Relaxed crystal structures

Mn2WGa (Fm-3m), relaxed in r2SCAN:
{"group": "Fm-3m", "cell": {"a": 6.098}, "sites": [["Mn", "8c", 0.25, 0.25, 0.25], ["W", "4a", 0, 0, 0], ["Ga", "4b", 0.5, 0.5, 0.5]]}

Mn2HgGa (P4/mmm), relaxed in r2SCAN:
{"group": "P4/mmm", "cell": {"a": 2.944, "c": 7.509}, "sites": [["Mn", "2h", 0.5, 0.5, 0.2242], ["Ga", "1a", 0, 0, 0], ["Hg", "1b", 0, 0, 0.5]]}

Mn2GaBi (P4/nmm), relaxed in r2SCAN:
{"group": "P4/nmm", "origin": 1, "cell": {"a": 3.916, "c": 10.623}, "sites": [["Mn", "4f", 0, 0, 0.1781], ["Ga", "2c", 0, 0.5, 1], ["Bi", "2c", 0, 0.5, 0.3692]]}

Mn2GaSb (P4/nmm), relaxed in r2SCAN:
{"group": "P4/nmm", "origin": 1, "cell": {"a": 4.472, "c": 8.729}, "sites": [["Mn", "4f", 0, 0, 0.1718], ["Ga", "2c", 0, 0.5, 0.9986], ["Sb", "2c", 0, 0.5, 0.3474]]}

Mn2GaSn (P4/mmm), relaxed in r2SCAN:
{"group": "P4/mmm", "cell": {"a": 2.974, "c": 7.498}, "sites": [["Mn", "2g", 0, 0, 0.2207], ["Ga", "1c", 0.5, 0.5, 0], ["Sn", "1d", 0.5, 0.5, 0.5]]}

MnGaPo2 (P-3m1), relaxed in r2SCAN:
{"group": "P-3m1", "cell": {"a": 4.373, "c": 16.263}, "sites": [["Mn", "2d", "1/3", "2/3", 0.9518], ["Po", "2d", "1/3", "2/3", 0.1237], ["Ga", "2c", 0, 0, 0.4253], ["Po", "2d", "1/3", "2/3", 0.6508]]}

Mn2GaPo (P4/nmm), relaxed in r2SCAN:
{"group": "P4/nmm", "origin": 1, "cell": {"a": 4.042, "c": 10.774}, "sites": [["Mn", "4f", 0, 0, 0.1745], ["Ga", "2c", 0, 0.5, 0.9946], ["Po", "2c", 0, 0.5, 0.3551]]}

FeGaPo2 (P2/c), relaxed in r2SCAN:
{"group": "P2/c", "cell": {"a": 16.531, "b": 4.214, "c": 7.231, "beta": 90.74}, "sites": [["Fe", "4g", 0.042, 0.2202, 0.4058], ["Ga", "4g", 0.4267, 0.2511, 0.7472], ["Po", "4g", 0.1219, 0.2758, 0.0706], ["Po", "4g", 0.3466, 0.2488, 0.4106]]}

MnGaPo2 (P21/m), relaxed in r2SCAN:
{"group": "P2_1/m", "cell": {"a": 7.996, "b": 4.296, "c": 15.862, "beta": 92.93}, "sites": [["Mn", "2e", 0.3752, 0.25, 0.994], ["Mn", "2e", 0.8738, 0.25, 0.9955], ["Po", "2e", 0.1382, 0.25, 0.1169], ["Po", "2e", 0.6357, 0.25, 0.1181], ["Ga", "2e", 0.2523, 0.25, 0.5757], ["Ga", "2e", 0.2531, 0.25, 0.4223], ["Po", "2e", 0.587, 0.25, 0.6545], ["Po", "2e", 0.9131, 0.25, 0.3508]]}

Mn2GaPo (I4/mmm), relaxed in r2SCAN:
{"group": "I4/mmm", "cell": {"a": 4.053, "c": 21.461}, "sites": [["Mn", "8g", 0, 0.5, 0.0873], ["Ga", "2a", 0, 0, 0], ["Ga", "2b", 0, 0, 0.5], ["Po", "4e", 0, 0, 0.1774]]}
